Relaxed crystal structures

SrSe (Fm-3m), relaxed in optB86b-vdW:
{"group": "Fm-3m", "cell": {"a": 6.239}, "sites": [["Sr", "4a", 0, 0, 0], ["Se", "4b", 0.5, 0.5, 0.5]]}

SrO (Fm-3m), relaxed in optB86b-vdW:
{"group": "Fm-3m", "cell": {"a": 5.155}, "sites": [["Sr", "4a", 0, 0, 0], ["O", "4b", 0.5, 0.5, 0.5]]}

SrS (Fm-3m), relaxed in optB86b-vdW:
{"group": "Fm-3m", "cell": {"a": 6.002}, "sites": [["Sr", "4a", 0, 0, 0], ["S", "4b", 0.5, 0.5, 0.5]]}

NaSrSCl (P4/mmm), relaxed in optB86b-vdW:
{"group": "P4/mmm", "cell": {"a": 4.161, "c": 5.858}, "sites": [["Sr", "1a", 0, 0, 0], ["S", "1c", 0.5, 0.5, 0], ["Cl", "1b", 0, 0, 0.5], ["Na", "1d", 0.5, 0.5, 0.5]]}

KSrSF (P4/mmm), relaxed in optB86b-vdW:
{"group": "P4/mmm", "cell": {"a": 4.11, "c": 5.85}, "sites": [["Sr", "1a", 0, 0, 0], ["S", "1c", 0.5, 0.5, 0], ["F", "1b", 0, 0, 0.5], ["K", "1d", 0.5, 0.5, 0.5]]}

SrO (P63/mmc), relaxed in optB86b-vdW:
{"group": "P6_3/mmc", "cell": {"a": 3.555, "c": 6.259}, "sites": [["Sr", "2a", 0, 0, 0], ["O", "2c", "1/3", "2/3", 0.25]]}

SrO (P63/mmc), relaxed in optB86b-vdW:
{"group": "P6_3/mmc", "cell": {"a": 4.26, "c": 5.147}, "sites": [["Sr", "2c", "1/3", "2/3", 0.25], ["O", "2d", "1/3", "2/3", 0.75]]}

SrO (P63/mmc), relaxed in r2SCAN:
{"group": "P6_3/mmc", "cell": {"a": 3.596, "c": 12.192}, "sites": [["Sr", "2a", 0, 0, 0], ["Sr", "2d", "1/3", "2/3", 0.75], ["O", "4f", "1/3", "2/3", 0.1231]]}

SrCaO2 (P63/mmc), relaxed in r2SCAN:
{"group": "P6_3/mmc", "cell": {"a": 3.468, "c": 11.719}, "sites": [["Ca", "2a", 0, 0, 0], ["Sr", "2d", "1/3", "2/3", 0.75], ["O", "4f", "1/3", "2/3", 0.1164]]}

SrCN2 (R-3m), relaxed in optB86b-vdW:
{"group": "R-3m", "cell": {"a": 3.945, "c": 15.16}, "sites": [["Sr", "3a", 0, 0, 0], ["C", "3b", 0, 0, 0.5], ["N", "6c", 0, 0, 0.4184]]}
